Relaxed surfaces of GeSi2O6 (P32)

Miller indices refer to the conventional cell with roughly a = 8.6 Å, c = 5.5 Å. A slab's termination, or an adsorbate's site, needn't be the most stable one. Unless it was free, the lattice is the bulk crystal's, which may come from another functional.

A (11-21) slab (12 Ge, 72 O and 24 Si atoms), relaxed in r2SCAN with the first 48 atoms held:
108
Lattice="10.1819 0 0 -0.6566 10.1607 0 0 0 26.8265" pbc="T T F"
Si 6.698 5.212 11.332
O 9.117 8.497 11.319
Si 3.227 8.649 11.289
Ge 0.183 1.942 11.361
O 2.491 5.246 11.39
O 6.084 1.754 11.568
O 5.12 4.978 11.619
O 1.679 8.294 11.609
O 8.702 1.592 11.722
Ge 7.441 8.234 11.706
Si 4.525 1.409 11.82
Si 0.943 4.94 11.768
O 4.08 7.368 11.79
O 1.2 0.655 11.921
O 7.524 3.95 11.908
O 0.748 3.376 12.143
Si 3.824 5.8 12.121
O 7.213 6.553 12.08
O 3.701 9.977 12.074
Ge 0.284 9.12 12.21
Si 7.397 2.379 12.269
O 6.906 9.219 13.028
O 3.985 2.202 13.119
O 0.476 5.764 13.08
O 3.57 5.588 13.708
O 7.264 2.203 13.875
O 0.042 8.876 13.913
Si 3.741 2.059 14.711
O 6.16 5.343 14.698
Si 0.271 5.495 14.668
Ge 6.752 8.949 14.74
O 9.717 2.093 14.769
O 2.471 8.761 14.946
O 2.163 1.824 14.997
O 8.905 5.141 14.987
Si 8.168 1.787 15.147
Ge 4.484 5.081 15.085
O 5.089 8.599 15.1
O 1.123 4.215 15.169
Si 0.912 8.416 15.199
O 4.568 0.797 15.287
O 7.769 7.663 15.3
O 7.974 0.223 15.522
Si 0.868 2.646 15.5
O 4.257 3.4 15.459
O 0.745 6.824 15.453
Ge 7.51 5.966 15.589
Si 3.784 9.386 15.648
O 9.73 1.252 7.044
O 6.423 5.239 7.182
O 3.196 6.974 7.4
O 2.4 1.433 7.947
O 5.435 8.363 8.064
O 5.196 1.473 8.209
O 3.969 3.83 8.212
O 9.022 5.081 8.156
Ge 0.648 1.298 8.26
Si 7.385 4.825 8.292
Ge 3.203 5.381 8.272
Si 6.726 1.754 8.407
O 1.514 4.942 8.408
O 7.522 0.413 8.585
O 7.394 3.12 8.638
Si 4.069 7.672 8.618
O 8.107 8.288 8.565
Ge 3.67 2.214 8.774
Si 0.126 5.559 8.949
O 0.292 7.207 8.885
Si 6.67 8.983 8.853
Si 9.585 8.474 9.115
O 0.09 9.856 9.232
O 4.188 6.266 9.464
O 0.393 2.336 9.691
O 3.415 8.767 9.664
O 7.047 5.421 9.794
O 6.424 8.811 10.441
O 3.703 1.925 10.511
O -0.021 5.324 10.546
O 7.582 2.604 16.43
O 3.796 6.03 16.396
O 0.262 9.211 16.466
O 0.741 2.387 17.133
O 3.46 1.717 17.337
O 7.48 5.678 17.343
O 6.397 8.613 17.318
O 3.825 9.178 17.29
O -0.102 5.18 17.397
Si 7.419 2.322 18.028
Ge 3.677 5.787 18.128
Si 0.016 9.03 18.067
Ge 1.925 1.675 18.221
Si 5.009 8.549 18.226
O 8.179 0.929 18.34
Si 8.67 5.018 18.254
Ge 4.286 2.713 18.544
O 4.663 4.408 18.491
O 0.804 7.678 18.465
Si 7.194 9.514 18.456
O 5.915 2.1 18.599
Si 0.593 6.084 18.594
O 8.664 8.847 18.576
O 1.316 0.161 18.806
O 8.173 3.564 18.751
O 2.096 5.517 18.83
O 4.464 7.163 18.844
O 5.843 9.348 19.436
O 9.413 5.808 19.527
O 2.792 2.521 19.558

A (01-11) slab (9 Ge, 54 O and 18 Si atoms), relaxed in r2SCAN with the first 32 atoms held:
81
Lattice="8.5773 0 0 -4.2887 9.2346 0 0 0 27.2395" pbc="T T F"
O -0.978 7.239 11.144
O 4.05 0.786 11.363
O 0.315 4.814 11.463
O 6.712 1.568 11.587
Ge -1.497 8.846 11.564
O 1.702 7.263 12.099
Ge 5.213 1.496 12.446
O 1.053 2.51 12.358
Si 4.875 4.611 12.516
O 3.488 5.414 12.711
O 4.64 3.062 12.928
Si 2.876 6.849 13.136
O 4.028 7.979 13.09
O -2.053 8.839 13.209
O 6.006 5.282 13.464
O 5.505 0.51 13.841
Si 0.502 2.535 13.884
O -0.885 3.361 14.002
Si -3.462 8.753 14.004
O 0.282 1.005 14.349
O -0.169 5.915 14.39
Si -1.377 4.84 14.455
O 2.29 6.761 14.645
O 1.55 3.302 14.853
Si 0.875 6.626 15.41
O -3.228 7.95 15.385
Ge 4.861 0.496 15.457
O 3.311 1.264 15.557
O 4.05 4.045 15.776
O 0.315 8.074 15.876
Ge 2.792 2.871 15.977
O -1.865 4.828 16
O -0.313 6.997 7.002
O 2.619 7.859 7.193
O 1.555 4.081 7.669
Ge -1.711 7.087 7.935
Ge 1.226 7.44 7.935
O -2.895 8.327 8.077
O 3.349 2.116 8.397
Si 2.667 3.68 8.632
O 4.025 4.624 8.692
O 0.176 8.895 8.693
Si 4.531 1.22 8.844
O -2.17 5.665 8.758
O 5.914 1.931 9.152
O 1.168 6.466 9.399
O 7.766 0.156 9.499
Si -3.786 8.471 9.484
Si 4.995 5.465 9.606
O -0.193 2.686 9.993
O 4.462 6.967 9.976
Si 7.242 1.583 10.054
O 2.313 3.503 10.262
O 1.509 0.029 10.495
Si 0.895 3.379 10.984
O 5.362 4.698 10.979
Ge 0.592 6.458 11.014
O 6.208 1.197 16.359
O 0.853 5.709 16.769
Ge 5.215 4.7 16.906
Si -3.558 7.83 16.962
O 4.627 6.296 17.331
O 3.79 8.809 17.406
Si 7.326 1.006 17.528
O -0.133 2.196 17.5
O 2.297 3.162 17.595
O -2.209 8.305 17.747
O 3.989 1.15 18.175
Si 0.169 5.77 18.246
O 5.348 3.586 18.261
Si 0.971 2.903 18.457
O -1.455 6.006 18.595
O 0.44 7.333 18.757
Si -1.197 7.642 18.84
O 6.529 1.279 18.93
Si 5.132 2.113 18.912
O 0.53 4.375 18.995
Ge 2.998 1.11 19.68
O 1.434 1.896 19.668
O -1.419 8.646 20.126
O 4.316 2.111 20.367

A (20-21) slab (12 Ge, 72 O and 24 Si atoms), relaxed in r2SCAN with the first 38 atoms held:
108
Lattice="8.5773 0 0 4.2887 13.2506 0 0 0 26.1869" pbc="T T F"
O 6.86 11.091 11.05
O 9.378 10.344 11.213
O 7.524 1.165 11.402
Si 8.075 2.691 11.364
Si 7.751 7.23 11.42
O 6.342 6.439 11.539
Ge 5.786 4.795 11.614
O 4.457 12.042 11.645
O 3.938 1.757 11.93
O 7.027 3.691 12.091
O 9.462 2.843 12.185
Ge 3.716 8.722 12.338
Si 11.992 13.091 12.314
O 3.072 7.107 12.418
O 10.576 12.332 12.48
Si 9.99 10.828 12.63
O 4.527 4.643 12.795
O 8.295 7.636 12.892
O 5.267 8.853 13.101
O 11.164 9.809 13.086
Si 3.702 1.409 13.494
Ge 3.364 5.754 13.46
Si 1.377 3.356 13.644
O 1.865 4.899 13.568
O 7.516 13.12 13.638
O 8.262 0.365 13.74
O 8.838 10.828 13.76
O 2.572 2.384 14.126
O 5.089 1.637 14.289
Si 8.075 7.234 14.44
O 7.524 5.708 14.477
Si 7.751 11.773 14.496
O 6.342 10.982 14.614
O 8.746 3.335 14.721
Ge 5.786 9.339 14.69
O 3.938 6.3 15.006
O 7.027 8.234 15.166
O 9.462 7.386 15.26
O 5.644 6.762 6.555
Ge 8.006 10.826 7.098
O 9.229 12.169 7.165
O 7.93 3.04 7.341
O 0.573 0.506 7.466
Si 7.989 1.46 7.656
O 4.178 4.792 7.826
Si 5.408 5.948 7.818
O 6.545 0.994 8.199
O 3.603 9.294 8.164
O 9.295 5.129 8.408
Si 7.972 4.183 8.509
O 6.707 5.153 8.53
Ge 9.987 12.761 8.597
O 8.203 10.431 8.854
O 4.809 6.948 9.125
Si 3.604 7.963 9.12
O 3.212 2.373 9.173
O 10.716 7.31 9.161
Si 3.686 10.504 9.232
Ge 3.74 4.035 9.308
O 5.077 11.281 9.276
O 11.055 11.524 9.297
Si 9.998 5.919 9.631
O 8.201 3.2 9.829
O 8.931 13.175 9.917
O 5.175 3.909 10.274
O 2.558 4.946 10.257
O 1.91 0.319 10.413
Ge 3.466 1.132 10.358
Si 7.988 10.114 10.402
O 3.721 9.12 10.507
O 7.512 8.578 10.586
Si 5.686 12.061 10.582
O 8.875 6.284 10.738
Si 7.63 4.336 15.326
O 6.183 3.642 15.385
Ge 8.205 0.152 15.472
Si 5.744 2.101 15.628
O 4.441 9.128 15.735
O 12.07 11.758 15.653
O 6.958 1.199 16.134
O 8.147 12.159 16.061
O 1.124 0.781 16.186
O 10.532 9.623 16.4
Si 3.777 6.196 16.611
Si 10.015 8.139 16.594
O 4.525 2.094 16.677
Ge 3.575 10.347 16.763
O 7.917 4.615 16.923
O 3.597 4.653 17.076
O 6.69 10.252 17.082
O 2.57 7.101 17.18
O 5.189 6.675 17.395
Si 7.449 11.706 17.471
O 8.704 8.25 17.602
Si 4.068 3.231 17.703
Ge 1.636 1.242 17.81
Si 7.667 9.406 18.091
O 6.744 12.968 18.226
O 2.722 2.546 18.344
O 4.017 10.582 18.334
O 8.564 1.791 18.43
Ge 7.148 4.039 18.394
Si 6.31 6.924 18.46
O 5.463 3.536 18.565
O 8.339 10.819 18.608
O 6.665 8.376 18.963
O 8.39 3.024 19.226
O 7.001 5.686 19.159
